Relaxed structures from a DFT study of these cases:
- HfCl4 adsorbed on a full inhibitor layer of HCOOH (bound by HCOOH → CHO2* + ½ H2; 7.6 per nm²) on bare Ru(0001)
- the reaction [CHO2]* + HfCl4 → Cl* + [CHO2]HfCl3* at a full inhibitor layer of HCOOH (bound by HCOOH → CHO2* + ½ H2; 7.6 per nm²) on bare Ru(0001)
- the reaction HfCl4 → HfCl3* + Cl* at a full inhibitor layer of HCOOH (bound by HCOOH → CHO2* + ½ H2; 7.6 per nm²) on bare Ru(0001)
- HfCl4 adsorbed on a full inhibitor layer of HCOOH (bound by HCOOH → CHO2* + ½ H2; 7.6 per nm²), less one molecule per cell, on bare Ru(0001)
- the reaction [CHO2]* + HfCl4 → Cl* + [CHO2]HfCl3* at a full inhibitor layer of HCOOH (bound by HCOOH → CHO2* + ½ H2; 7.6 per nm²), less one molecule per cell, on bare Ru(0001)
- the reaction HfCl4 → HfCl3* + Cl* at a full inhibitor layer of HCOOH (bound by HCOOH → CHO2* + ½ H2; 7.6 per nm²), less one molecule per cell, on bare Ru(0001)

They can include metastable forms and reference structures, such as a clean host or a free molecule. Learned potentials proposed many of the starting structures, and made any amorphous part.

A slab (C12Cl4H12HfO24Ru100), relaxed in r2SCAN+rVV10 with the first 50 atoms held:
153
Lattice="13.485 0 0 -6.7425 11.6784 0 0 0 27.5" pbc="T T F"
Ru 0 1.557 6
Ru 2.697 1.557 6
Ru 5.394 1.557 6
Ru 8.091 1.557 6
Ru 10.788 1.557 6
Ru -1.349 3.893 6
Ru 1.348 3.893 6
Ru 4.045 3.893 6
Ru 6.742 3.893 6
Ru 9.439 3.893 6
Ru -2.697 6.229 6
Ru 0 6.229 6
Ru 2.697 6.229 6
Ru 5.394 6.229 6
Ru 8.091 6.229 6
Ru -4.046 8.564 6
Ru -1.349 8.564 6
Ru 1.348 8.564 6
Ru 4.045 8.564 6
Ru 6.742 8.564 6
Ru -5.394 10.9 6
Ru -2.697 10.9 6
Ru 0 10.9 6
Ru 2.697 10.9 6
Ru 5.394 10.9 6
Ru 1.348 0.779 8.126
Ru 4.045 0.779 8.126
Ru 6.742 0.779 8.126
Ru 9.439 0.779 8.126
Ru 12.136 0.779 8.126
Ru 0 3.114 8.126
Ru 2.697 3.114 8.126
Ru 5.394 3.114 8.126
Ru 8.091 3.114 8.126
Ru 10.788 3.114 8.126
Ru -1.349 5.45 8.126
Ru 1.348 5.45 8.126
Ru 4.045 5.45 8.126
Ru 6.742 5.45 8.126
Ru 9.439 5.45 8.126
Ru -2.697 7.786 8.126
Ru 0 7.786 8.126
Ru 2.697 7.786 8.126
Ru 5.394 7.786 8.126
Ru 8.091 7.786 8.126
Ru -4.046 10.121 8.126
Ru -1.349 10.121 8.126
Ru 1.348 10.121 8.126
Ru 4.045 10.121 8.126
Ru 6.742 10.121 8.126
Ru 0.005 1.56 10.248
Ru 2.7 1.558 10.241
Ru 5.39 1.559 10.246
Ru 8.097 1.564 10.248
Ru -1.346 3.89 10.25
Ru 4.046 3.892 10.246
Ru -2.694 6.224 10.247
Ru 5.394 6.226 10.244
Ru 8.092 6.225 10.249
Ru -4.046 8.56 10.247
Ru 6.737 8.56 10.244
Ru -5.389 10.895 10.244
Ru 5.391 10.902 10.25
Ru 10.791 1.561 10.252
Ru 1.347 3.9 10.26
Ru 6.74 3.889 10.252
Ru 9.439 3.891 10.255
Ru 0.011 6.237 10.264
Ru 2.698 6.233 10.264
Ru -1.341 8.56 10.262
Ru 1.343 8.571 10.278
Ru 4.037 8.565 10.257
Ru -2.695 10.895 10.255
Ru 0.002 10.889 10.262
Ru 2.687 10.902 10.264
Ru 1.355 0.735 12.276
Ru 4.049 0.766 12.277
Ru 6.772 0.765 12.269
Ru 9.476 0.797 12.295
Ru 12.124 0.8 12.285
Ru 0.019 3.106 12.296
Ru 2.679 3.074 12.29
Ru 5.402 3.107 12.292
Ru 8.064 3.122 12.297
Ru 10.786 3.146 12.293
Ru 1.389 5.447 12.308
Ru 4.043 5.434 12.288
Ru 9.46 5.435 12.289
Ru -1.309 5.47 12.283
Ru 6.74 5.471 12.282
Ru -2.717 7.788 12.281
Ru -0.006 7.789 12.334
Ru 2.676 7.805 12.303
Ru 5.373 7.81 12.286
Ru 8.066 7.758 12.28
Ru -4.043 10.075 12.285
Ru -1.359 10.139 12.301
Ru 1.333 10.134 12.331
Ru 4.065 10.116 12.289
Ru 6.764 10.135 12.27
O 1.296 0.508 14.338
O 4.105 0.641 14.322
O 6.996 0.702 14.332
O 11.949 0.877 14.348
O 2.454 2.874 14.338
O 0.203 3.031 14.346
O 5.584 3.106 14.341
O 3.897 5.318 14.333
O -1.199 5.645 14.347
O 6.756 5.665 14.341
O 7.951 7.56 14.341
O -2.864 7.881 14.345
O 5.366 8.068 14.34
O 4.298 10.043 14.337
O 6.891 10.272 14.333
O 9.705 0.797 14.362
O 7.836 3.168 14.36
O 10.703 3.351 14.351
O 9.567 5.288 14.359
O 1.642 5.358 14.368
O -4.034 9.791 14.355
O -1.504 10.375 14.368
O -0.201 7.642 14.608
O 1.135 10.34 14.607
Cl 2.613 7.897 14.692
C 10.834 0.824 14.92
C 1.322 2.88 14.894
C 6.701 3.154 14.908
C 10.136 4.317 14.916
C 2.784 5.272 14.909
C 7.341 6.619 14.905
C -3.498 8.802 14.915
C 4.919 9.102 14.899
C -6.036 11.238 14.904
C -2.097 11.356 14.904
C -0.83 6.6 15.037
C 0.781 11.507 15.025
H 10.837 0.802 16.016
H 1.32 2.779 15.987
H 6.688 3.177 16.005
H 10.144 4.313 16.014
H 2.799 5.167 15.998
H 7.32 6.631 16.002
H -3.562 8.754 16.007
H 5.034 9.171 15.987
H -6.058 11.249 16.001
H -2.129 11.362 16
H 7.655 0.032 16.093
H -1.025 6.55 16.112
Hf 0.942 8.774 16.198
Cl -1.039 9.433 17.333
Cl 2.488 10.083 17.436
Cl 1.242 6.842 17.54

A slab (C12H12O24Ru100), relaxed in r2SCAN+rVV10 with the first 50 atoms held:
148
Lattice="13.485 0 0 -6.7425 11.6784 0 0 0 25" pbc="T T F"
Ru 0 1.557 6
Ru 2.697 1.557 6
Ru 5.394 1.557 6
Ru 8.091 1.557 6
Ru 10.788 1.557 6
Ru -1.349 3.893 6
Ru 1.348 3.893 6
Ru 4.045 3.893 6
Ru 6.742 3.893 6
Ru 9.439 3.893 6
Ru -2.697 6.229 6
Ru 0 6.229 6
Ru 2.697 6.229 6
Ru 5.394 6.229 6
Ru 8.091 6.229 6
Ru -4.046 8.564 6
Ru -1.349 8.564 6
Ru 1.348 8.564 6
Ru 4.045 8.564 6
Ru 6.742 8.564 6
Ru -5.394 10.9 6
Ru -2.697 10.9 6
Ru 0 10.9 6
Ru 2.697 10.9 6
Ru 5.394 10.9 6
Ru 1.348 0.779 8.126
Ru 4.045 0.779 8.126
Ru 6.742 0.779 8.126
Ru 9.439 0.779 8.126
Ru 12.136 0.779 8.126
Ru 0 3.114 8.126
Ru 2.697 3.114 8.126
Ru 5.394 3.114 8.126
Ru 8.091 3.114 8.126
Ru 10.788 3.114 8.126
Ru -1.349 5.45 8.126
Ru 1.348 5.45 8.126
Ru 4.045 5.45 8.126
Ru 6.742 5.45 8.126
Ru 9.439 5.45 8.126
Ru -2.697 7.786 8.126
Ru 0 7.786 8.126
Ru 2.697 7.786 8.126
Ru 5.394 7.786 8.126
Ru 8.091 7.786 8.126
Ru -4.046 10.121 8.126
Ru -1.349 10.121 8.126
Ru 1.348 10.121 8.126
Ru 4.045 10.121 8.126
Ru 6.742 10.121 8.126
Ru 5.399 6.223 10.244
Ru 1.348 8.567 10.239
Ru 4.042 8.568 10.248
Ru 2.693 10.91 10.249
Ru 0.008 1.561 10.256
Ru 2.7 1.558 10.255
Ru 5.389 1.555 10.256
Ru 8.092 1.561 10.255
Ru 10.793 1.564 10.253
Ru -1.346 3.892 10.254
Ru 1.349 3.898 10.266
Ru 4.047 3.887 10.251
Ru 6.74 3.888 10.256
Ru 9.439 3.891 10.258
Ru -2.692 6.224 10.253
Ru 0.005 6.229 10.257
Ru 2.702 6.224 10.252
Ru 8.093 6.226 10.253
Ru -4.051 8.562 10.251
Ru -1.345 8.563 10.254
Ru 6.736 8.562 10.25
Ru -5.394 10.897 10.255
Ru -2.701 10.898 10.264
Ru -0.002 10.892 10.258
Ru 5.392 10.903 10.254
Ru 2.686 7.793 12.246
Ru 1.348 0.737 12.296
Ru 6.779 0.749 12.293
Ru 4.05 0.76 12.299
Ru 9.479 0.802 12.292
Ru 12.124 0.798 12.288
Ru 0.024 3.118 12.305
Ru 2.683 3.094 12.305
Ru 5.406 3.099 12.301
Ru 8.065 3.114 12.3
Ru 10.79 3.152 12.297
Ru 4.052 5.445 12.282
Ru 9.461 5.437 12.294
Ru -1.305 5.477 12.299
Ru 1.398 5.478 12.302
Ru 6.744 5.465 12.284
Ru -2.723 7.791 12.282
Ru 0.003 7.791 12.291
Ru 5.347 7.8 12.283
Ru 8.054 7.761 12.288
Ru -4.054 10.076 12.294
Ru -1.364 10.132 12.306
Ru 1.351 10.123 12.288
Ru 4.034 10.104 12.284
Ru 6.742 10.13 12.288
O 6.764 5.638 14.347
O -2.875 7.88 14.349
O 1.319 10.241 14.348
O 1.255 0.494 14.36
O 4.13 0.61 14.357
O 7.03 0.564 14.364
O 9.709 0.839 14.359
O 11.952 0.85 14.356
O 2.476 3 14.365
O 0.222 3.111 14.366
O 5.595 3.073 14.353
O 7.849 3.122 14.365
O 10.739 3.378 14.358
O 9.577 5.301 14.364
O 3.956 5.484 14.353
O -1.118 5.694 14.361
O 1.717 5.68 14.389
O 7.876 7.584 14.357
O -0.087 7.697 14.353
O 5.115 7.943 14.365
O -4.059 9.788 14.368
O 4.033 9.909 14.365
O -1.495 10.328 14.387
O 6.796 10.272 14.359
C 10.831 0.847 14.918
C 1.343 2.999 14.917
C 6.717 3.091 14.914
C 10.174 4.346 14.92
C 2.853 5.589 14.929
C 7.307 6.614 14.913
C -0.615 6.704 14.913
C -3.504 8.802 14.916
C 4.598 8.94 14.925
C -6.1 11.23 14.917
C -2.053 11.326 14.924
C 0.858 11.261 14.911
H 10.833 0.852 16.016
H 1.341 2.917 16.012
H 6.709 3.081 16.012
H 10.202 4.357 16.017
H 2.873 5.612 16.028
H 7.282 6.622 16.011
H -0.633 6.717 16.011
H -3.559 8.756 16.012
H 4.62 8.952 16.024
H -6.117 11.243 16.015
H -2.051 11.347 16.023
H 0.934 11.29 16.006

A slab (C12Cl4H12HfO24Ru100), relaxed in r2SCAN+rVV10 with the first 50 atoms held:
153
Lattice="13.485 0 0 -6.7425 11.6784 0 0 0 27.5" pbc="T T F"
Ru 0 1.557 6
Ru 2.697 1.557 6
Ru 5.394 1.557 6
Ru 8.091 1.557 6
Ru 10.788 1.557 6
Ru -1.349 3.893 6
Ru 1.348 3.893 6
Ru 4.045 3.893 6
Ru 6.742 3.893 6
Ru 9.439 3.893 6
Ru -2.697 6.229 6
Ru 0 6.229 6
Ru 2.697 6.229 6
Ru 5.394 6.229 6
Ru 8.091 6.229 6
Ru -4.046 8.564 6
Ru -1.349 8.564 6
Ru 1.348 8.564 6
Ru 4.045 8.564 6
Ru 6.742 8.564 6
Ru -5.394 10.9 6
Ru -2.697 10.9 6
Ru 0 10.9 6
Ru 2.697 10.9 6
Ru 5.394 10.9 6
Ru 1.348 0.779 8.126
Ru 4.045 0.779 8.126
Ru 6.742 0.779 8.126
Ru 9.439 0.779 8.126
Ru 12.136 0.779 8.126
Ru 0 3.114 8.126
Ru 2.697 3.114 8.126
Ru 5.394 3.114 8.126
Ru 8.091 3.114 8.126
Ru 10.788 3.114 8.126
Ru -1.349 5.45 8.126
Ru 1.348 5.45 8.126
Ru 4.045 5.45 8.126
Ru 6.742 5.45 8.126
Ru 9.439 5.45 8.126
Ru -2.697 7.786 8.126
Ru 0 7.786 8.126
Ru 2.697 7.786 8.126
Ru 5.394 7.786 8.126
Ru 8.091 7.786 8.126
Ru -4.046 10.121 8.126
Ru -1.349 10.121 8.126
Ru 1.348 10.121 8.126
Ru 4.045 10.121 8.126
Ru 6.742 10.121 8.126
Ru 0.025 1.559 10.229
Ru 10.778 1.563 10.225
Ru -1.346 3.904 10.241
Ru 1.35 8.567 10.242
Ru 6.744 8.556 10.245
Ru 5.394 10.882 10.234
Ru 2.699 1.562 10.263
Ru 5.387 1.56 10.259
Ru 8.09 1.568 10.255
Ru 1.361 3.9 10.264
Ru 4.042 3.884 10.268
Ru 6.736 3.889 10.263
Ru 9.435 3.897 10.264
Ru -2.696 6.217 10.267
Ru 0.003 6.227 10.257
Ru 2.702 6.234 10.262
Ru 5.397 6.223 10.255
Ru 8.102 6.216 10.273
Ru -4.052 8.558 10.251
Ru -1.35 8.562 10.25
Ru 4.042 8.569 10.252
Ru -5.395 10.9 10.254
Ru -2.702 10.9 10.262
Ru -0.003 10.895 10.257
Ru 2.692 10.906 10.253
Ru 12.152 0.799 12.204
Ru 1.346 0.742 12.3
Ru 4.046 0.76 12.299
Ru 6.773 0.758 12.291
Ru 9.464 0.799 12.287
Ru -0.01 3.107 12.26
Ru 2.66 3.089 12.343
Ru 5.41 3.1 12.316
Ru 8.072 3.118 12.313
Ru 10.818 3.099 12.262
Ru 4.041 5.433 12.302
Ru 9.486 5.412 12.344
Ru -1.304 5.482 12.316
Ru 1.387 5.463 12.301
Ru 6.739 5.465 12.298
Ru -2.723 7.79 12.288
Ru 0.006 7.796 12.276
Ru 2.71 7.826 12.296
Ru 5.355 7.807 12.287
Ru 8.059 7.754 12.293
Ru -4.061 10.074 12.292
Ru -1.371 10.134 12.301
Ru 1.338 10.129 12.289
Ru 6.734 10.125 12.281
Ru 4.043 10.178 12.286
Cl 12.156 2.231 14.128
O -0.059 7.761 14.317
O 5.143 7.938 14.34
O 1.244 10.258 14.349
O 6.756 10.278 14.336
O 1.195 0.509 14.37
O 4.098 0.599 14.359
O 6.966 0.584 14.36
O 9.697 0.769 14.371
O 2.502 2.887 14.424
O 5.624 3.074 14.368
O 7.879 3.122 14.373
O 3.878 5.379 14.369
O 1.635 5.519 14.351
O -1.063 5.75 14.359
O 6.741 5.65 14.362
O 7.868 7.588 14.355
O -2.888 7.884 14.358
O 2.897 8 14.359
O -4.082 9.786 14.361
O -1.526 10.32 14.381
O 4.084 10.51 14.352
O 9.573 5.278 14.475
C 6.747 3.089 14.927
C 2.75 5.443 14.922
C 7.27 6.641 14.92
C -0.574 6.778 14.899
C 4.027 8.026 14.909
C -3.528 8.804 14.919
C -6.125 11.209 14.917
C -2.095 11.308 14.925
C 0.744 11.258 14.913
C 3.583 11.506 14.924
C 1.853 2.738 15.475
C 9.954 4.848 15.561
O 0.726 3.259 15.743
O 10.994 4.126 15.767
H 6.748 3.075 16.025
H 2.73 5.437 16.02
H 7.212 6.679 16.016
H -0.586 6.816 15.994
H 4.04 8.116 16.003
H -3.592 8.762 16.014
H -6.116 11.187 16.012
H -2.109 11.316 16.024
H 0.761 11.259 16.011
H 3.708 11.567 16.013
H 2.328 2.141 16.267
H 9.371 5.092 16.463
Hf -0.97 3.576 16.964
Cl 12.701 1.282 17.544
Cl 0.404 5.264 17.908
Cl 10.986 3.883 18.771

A slab (C12Cl4H12HfO24Ru100), relaxed in r2SCAN+rVV10 with the first 50 atoms held:
153
Lattice="13.485 0 0 -6.7425 11.6784 0 0 0 27.5" pbc="T T F"
Ru 0 1.557 6
Ru 2.697 1.557 6
Ru 5.394 1.557 6
Ru 8.091 1.557 6
Ru 10.788 1.557 6
Ru -1.349 3.893 6
Ru 1.348 3.893 6
Ru 4.045 3.893 6
Ru 6.742 3.893 6
Ru 9.439 3.893 6
Ru -2.697 6.229 6
Ru 0 6.229 6
Ru 2.697 6.229 6
Ru 5.394 6.229 6
Ru 8.091 6.229 6
Ru -4.046 8.564 6
Ru -1.349 8.564 6
Ru 1.348 8.564 6
Ru 4.045 8.564 6
Ru 6.742 8.564 6
Ru -5.394 10.9 6
Ru -2.697 10.9 6
Ru 0 10.9 6
Ru 2.697 10.9 6
Ru 5.394 10.9 6
Ru 1.348 0.779 8.126
Ru 4.045 0.779 8.126
Ru 6.742 0.779 8.126
Ru 9.439 0.779 8.126
Ru 12.136 0.779 8.126
Ru 0 3.114 8.126
Ru 2.697 3.114 8.126
Ru 5.394 3.114 8.126
Ru 8.091 3.114 8.126
Ru 10.788 3.114 8.126
Ru -1.349 5.45 8.126
Ru 1.348 5.45 8.126
Ru 4.045 5.45 8.126
Ru 6.742 5.45 8.126
Ru 9.439 5.45 8.126
Ru -2.697 7.786 8.126
Ru 0 7.786 8.126
Ru 2.697 7.786 8.126
Ru 5.394 7.786 8.126
Ru 8.091 7.786 8.126
Ru -4.046 10.121 8.126
Ru -1.349 10.121 8.126
Ru 1.348 10.121 8.126
Ru 4.045 10.121 8.126
Ru 6.742 10.121 8.126
Ru 0.026 1.562 10.229
Ru 10.776 1.564 10.22
Ru 5.399 6.228 10.246
Ru -1.35 8.56 10.25
Ru 1.345 8.563 10.244
Ru 4.039 8.57 10.249
Ru 6.746 8.56 10.241
Ru 5.395 10.878 10.228
Ru 2.699 1.563 10.259
Ru 5.386 1.56 10.255
Ru 8.088 1.568 10.251
Ru -1.345 3.907 10.262
Ru 1.356 3.9 10.269
Ru 4.042 3.886 10.258
Ru 6.737 3.89 10.258
Ru 9.438 3.895 10.259
Ru -2.686 6.214 10.275
Ru 0 6.221 10.271
Ru 2.697 6.234 10.26
Ru 8.102 6.218 10.265
Ru -4.046 8.557 10.253
Ru -5.393 10.901 10.256
Ru -2.703 10.898 10.262
Ru -0.004 10.894 10.255
Ru 2.69 10.904 10.251
Ru 12.149 0.794 12.19
Ru 1.351 0.749 12.3
Ru 4.048 0.759 12.295
Ru 6.769 0.759 12.285
Ru 9.456 0.798 12.279
Ru -0.011 3.1 12.281
Ru 2.67 3.093 12.336
Ru 5.409 3.102 12.305
Ru 8.072 3.12 12.308
Ru 10.812 3.089 12.269
Ru 4.055 5.44 12.282
Ru 9.481 5.416 12.324
Ru 1.395 5.465 12.311
Ru 6.736 5.472 12.289
Ru -2.715 7.785 12.292
Ru -0.004 7.782 12.282
Ru 2.71 7.832 12.293
Ru 5.356 7.817 12.278
Ru 8.055 7.761 12.286
Ru -4.06 10.071 12.296
Ru -1.371 10.131 12.299
Ru 1.335 10.127 12.286
Ru 6.737 10.134 12.284
Ru 4.042 10.183 12.283
Ru -1.304 5.459 12.367
Cl 12.1 2.139 14.115
O 4.099 0.589 14.349
O 3.96 5.415 14.333
O 1.725 5.599 14.348
O 6.722 5.675 14.349
O 7.84 7.618 14.339
O -0.066 7.782 14.322
O 5.151 7.978 14.33
O 1.232 10.26 14.346
O 6.754 10.332 14.344
O 4.079 10.536 14.348
O 1.214 0.551 14.373
O 6.953 0.585 14.353
O 9.652 0.769 14.36
O 2.63 2.902 14.402
O 5.613 3.077 14.354
O 7.866 3.13 14.367
O 9.439 5.379 14.384
O -2.877 7.876 14.355
O 2.908 8.039 14.355
O -4.079 9.773 14.365
O -1.526 10.312 14.378
O -0.931 5.734 14.696
C 6.733 3.095 14.919
C 2.846 5.515 14.906
C 7.249 6.668 14.905
C 4.039 8.075 14.903
C -3.523 8.789 14.921
C -6.144 11.277 14.922
C -2.099 11.3 14.92
C 0.731 11.261 14.908
C 3.559 11.524 14.917
C -0.464 6.874 15.063
O 0.662 3.417 15.329
C 1.831 2.94 15.361
C 9.758 4.79 15.427
O 10.741 4.008 15.571
H 6.727 3.084 16.016
H 2.843 5.53 16.003
H 7.196 6.707 16.001
H 4.056 8.179 15.995
H -3.585 8.736 16.016
H -6.185 11.29 16.019
H -2.119 11.307 16.019
H 0.744 11.263 16.007
H 3.684 11.595 16.006
H -0.41 7.068 16.141
H 2.204 2.559 16.321
H 9.141 4.982 16.316
Hf -0.886 4.276 16.492
Cl -1.165 2.233 17.649
Cl 0.999 5.161 17.731
Cl -2.153 5.855 17.831

A slab (C12H12O24Ru100), relaxed in r2SCAN+rVV10 with the first 50 atoms held:
148
Lattice="13.485 0 0 -6.7425 11.6784 0 0 0 25" pbc="T T F"
Ru 0 1.557 6
Ru 2.697 1.557 6
Ru 5.394 1.557 6
Ru 8.091 1.557 6
Ru 10.788 1.557 6
Ru -1.349 3.893 6
Ru 1.348 3.893 6
Ru 4.045 3.893 6
Ru 6.742 3.893 6
Ru 9.439 3.893 6
Ru -2.697 6.229 6
Ru 0 6.229 6
Ru 2.697 6.229 6
Ru 5.394 6.229 6
Ru 8.091 6.229 6
Ru -4.046 8.564 6
Ru -1.349 8.564 6
Ru 1.348 8.564 6
Ru 4.045 8.564 6
Ru 6.742 8.564 6
Ru -5.394 10.9 6
Ru -2.697 10.9 6
Ru 0 10.9 6
Ru 2.697 10.9 6
Ru 5.394 10.9 6
Ru 1.348 0.779 8.126
Ru 4.045 0.779 8.126
Ru 6.742 0.779 8.126
Ru 9.439 0.779 8.126
Ru 12.136 0.779 8.126
Ru 0 3.114 8.126
Ru 2.697 3.114 8.126
Ru 5.394 3.114 8.126
Ru 8.091 3.114 8.126
Ru 10.788 3.114 8.126
Ru -1.349 5.45 8.126
Ru 1.348 5.45 8.126
Ru 4.045 5.45 8.126
Ru 6.742 5.45 8.126
Ru 9.439 5.45 8.126
Ru -2.697 7.786 8.126
Ru 0 7.786 8.126
Ru 2.697 7.786 8.126
Ru 5.394 7.786 8.126
Ru 8.091 7.786 8.126
Ru -4.046 10.121 8.126
Ru -1.349 10.121 8.126
Ru 1.348 10.121 8.126
Ru 4.045 10.121 8.126
Ru 6.742 10.121 8.126
Ru 10.79 1.566 10.24
Ru 1.348 8.568 10.249
Ru 6.74 8.561 10.244
Ru 5.394 10.897 10.242
Ru 0.012 1.566 10.251
Ru 2.698 1.556 10.254
Ru 5.388 1.557 10.256
Ru 8.093 1.565 10.253
Ru -1.346 3.893 10.252
Ru 1.349 3.898 10.265
Ru 4.045 3.887 10.253
Ru 6.738 3.888 10.258
Ru 9.441 3.889 10.258
Ru -2.694 6.222 10.255
Ru 0.007 6.231 10.26
Ru 2.701 6.234 10.261
Ru 5.394 6.225 10.25
Ru 8.092 6.222 10.254
Ru -4.05 8.559 10.251
Ru -1.345 8.562 10.255
Ru 4.042 8.572 10.253
Ru -5.394 10.895 10.251
Ru -2.702 10.896 10.262
Ru -0.002 10.893 10.26
Ru 2.69 10.905 10.253
Ru 12.151 0.804 12.238
Ru 1.339 0.732 12.293
Ru 4.047 0.758 12.295
Ru 6.776 0.757 12.289
Ru 9.48 0.806 12.284
Ru 0.015 3.111 12.301
Ru 2.676 3.08 12.304
Ru 5.403 3.1 12.303
Ru 8.063 3.116 12.302
Ru 10.799 3.132 12.299
Ru 4.042 5.428 12.293
Ru 9.463 5.426 12.299
Ru -1.308 5.473 12.299
Ru 1.394 5.467 12.303
Ru 6.739 5.464 12.289
Ru -2.72 7.788 12.285
Ru 0.002 7.786 12.298
Ru 2.712 7.822 12.296
Ru 5.357 7.803 12.285
Ru 8.057 7.752 12.285
Ru -4.058 10.074 12.293
Ru -1.367 10.131 12.304
Ru 1.341 10.129 12.294
Ru 6.733 10.123 12.28
Ru 4.047 10.176 12.283
O 7.894 7.568 14.349
O 5.153 7.919 14.344
O 1.186 0.482 14.37
O 4.1 0.605 14.353
O 6.992 0.587 14.365
O 9.792 0.799 14.36
O 2.435 2.917 14.362
O 0.18 3.026 14.367
O 5.592 3.071 14.355
O 7.846 3.114 14.364
O 10.756 3.323 14.352
O 9.594 5.251 14.366
O 3.893 5.366 14.364
O 1.647 5.504 14.379
O 6.762 5.634 14.355
O -1.131 5.677 14.359
O -0.085 7.672 14.354
O -2.879 7.883 14.352
O 2.906 7.993 14.365
O -4.077 9.783 14.365
O 6.75 10.249 14.351
O -1.516 10.329 14.388
O 1.273 10.262 14.363
O 4.118 10.504 14.358
C 1.305 2.908 14.915
C 6.714 3.089 14.914
C 10.193 4.291 14.916
C 2.775 5.416 14.926
C 7.317 6.609 14.914
C -0.615 6.681 14.912
C 4.038 8.012 14.909
C -3.521 8.798 14.915
C -6.138 11.19 14.92
C -2.089 11.32 14.922
C 0.771 11.264 14.92
C 3.652 11.525 14.914
H 1.303 2.811 16.009
H 6.709 3.081 16.012
H 10.221 4.298 16.013
H 2.781 5.385 16.025
H 7.297 6.625 16.011
H -0.627 6.69 16.009
H 4.053 8.1 16.004
H -3.584 8.749 16.011
H -6.134 11.18 16.019
H -2.103 11.336 16.022
H 0.79 11.272 16.019
H 3.78 11.594 16.005

A slab (C12Cl4H12HfO24Ru100), relaxed in r2SCAN+rVV10 with the first 50 atoms held:
153
Lattice="13.485 0 0 -6.7425 11.6784 0 0 0 27.5" pbc="T T F"
Ru 0 1.557 6
Ru 2.697 1.557 6
Ru 5.394 1.557 6
Ru 8.091 1.557 6
Ru 10.788 1.557 6
Ru -1.349 3.893 6
Ru 1.348 3.893 6
Ru 4.045 3.893 6
Ru 6.742 3.893 6
Ru 9.439 3.893 6
Ru -2.697 6.229 6
Ru 0 6.229 6
Ru 2.697 6.229 6
Ru 5.394 6.229 6
Ru 8.091 6.229 6
Ru -4.046 8.564 6
Ru -1.349 8.564 6
Ru 1.348 8.564 6
Ru 4.045 8.564 6
Ru 6.742 8.564 6
Ru -5.394 10.9 6
Ru -2.697 10.9 6
Ru 0 10.9 6
Ru 2.697 10.9 6
Ru 5.394 10.9 6
Ru 1.348 0.779 8.126
Ru 4.045 0.779 8.126
Ru 6.742 0.779 8.126
Ru 9.439 0.779 8.126
Ru 12.136 0.779 8.126
Ru 0 3.114 8.126
Ru 2.697 3.114 8.126
Ru 5.394 3.114 8.126
Ru 8.091 3.114 8.126
Ru 10.788 3.114 8.126
Ru -1.349 5.45 8.126
Ru 1.348 5.45 8.126
Ru 4.045 5.45 8.126
Ru 6.742 5.45 8.126
Ru 9.439 5.45 8.126
Ru -2.697 7.786 8.126
Ru 0 7.786 8.126
Ru 2.697 7.786 8.126
Ru 5.394 7.786 8.126
Ru 8.091 7.786 8.126
Ru -4.046 10.121 8.126
Ru -1.349 10.121 8.126
Ru 1.348 10.121 8.126
Ru 4.045 10.121 8.126
Ru 6.742 10.121 8.126
Ru -0.004 6.229 10.243
Ru 2.711 6.22 10.248
Ru 1.347 8.574 10.229
Ru 4.05 8.568 10.242
Ru 2.695 10.907 10.245
Ru 0.008 1.559 10.257
Ru 2.702 1.563 10.259
Ru 5.389 1.556 10.259
Ru 8.092 1.56 10.251
Ru 10.797 1.564 10.252
Ru -1.344 3.892 10.256
Ru 1.35 3.894 10.268
Ru 4.045 3.89 10.262
Ru 6.739 3.889 10.256
Ru 9.44 3.892 10.256
Ru -2.696 6.225 10.255
Ru 5.392 6.22 10.255
Ru 8.09 6.225 10.257
Ru -4.048 8.559 10.256
Ru -1.355 8.565 10.252
Ru 6.741 8.56 10.251
Ru -5.389 10.896 10.258
Ru -2.702 10.9 10.265
Ru -0.004 10.895 10.255
Ru 5.396 10.903 10.253
Ru 2.673 7.792 12.239
Ru 1.354 0.739 12.298
Ru 6.782 0.749 12.296
Ru 4.051 0.762 12.306
Ru 9.484 0.795 12.287
Ru 12.125 0.793 12.291
Ru 0.02 3.109 12.303
Ru 2.677 3.112 12.314
Ru 5.405 3.099 12.303
Ru 8.064 3.111 12.294
Ru 10.787 3.143 12.293
Ru 4.046 5.437 12.32
Ru 9.455 5.434 12.295
Ru -1.324 5.466 12.298
Ru 1.356 5.495 12.265
Ru 6.739 5.465 12.292
Ru -2.702 7.781 12.292
Ru 0.026 7.801 12.259
Ru 5.356 7.804 12.284
Ru 8.061 7.754 12.295
Ru -4.044 10.064 12.304
Ru -1.36 10.134 12.305
Ru 1.351 10.136 12.281
Ru 4.041 10.1 12.282
Ru 6.753 10.13 12.289
Cl 1.401 7.242 14.225
O 9.712 0.808 14.348
O 5.175 7.959 14.343
O 4.069 9.909 14.342
O 1.322 10.251 14.332
O 1.283 0.509 14.358
O 4.135 0.604 14.364
O 7.034 0.567 14.366
O 11.954 0.836 14.353
O 0.201 3.103 14.365
O 2.45 3.114 14.375
O 5.609 3.053 14.36
O 7.857 3.103 14.358
O 10.679 3.329 14.357
O 9.544 5.267 14.371
O -1.066 5.542 14.352
O 3.804 5.588 14.391
O 6.744 5.64 14.361
O 7.904 7.56 14.361
O -2.792 7.858 14.353
O -4.018 9.744 14.373
O -1.478 10.332 14.372
O 6.835 10.281 14.352
C 10.832 0.808 14.915
C 1.319 3.064 14.933
C 6.734 3.061 14.918
C 10.061 4.263 14.921
C 7.303 6.615 14.924
C -3.428 8.776 14.924
C 4.672 8.963 14.91
C -6.065 11.239 14.917
C -2.039 11.32 14.925
C 0.86 11.26 14.913
C 3.716 5.072 15.51
C -0.985 5.736 15.564
H 4.351 4.227 15.785
H 10.829 0.785 16.011
H 1.317 3.009 16.028
H 6.736 3.034 16.016
H 9.99 4.21 16.016
H 7.263 6.639 16.02
H -3.455 8.742 16.02
H 4.733 8.997 16
H -6.079 11.245 16.014
H -2.03 11.327 16.023
H 0.93 11.267 16.007
H -1.849 6.144 16.105
O 0.067 5.487 16.252
O 2.904 5.491 16.409
Cl -0.218 8.38 17.167
Hf 1.448 6.657 17.255
Cl 3.126 8.263 17.802
Cl 1.172 5.618 19.31
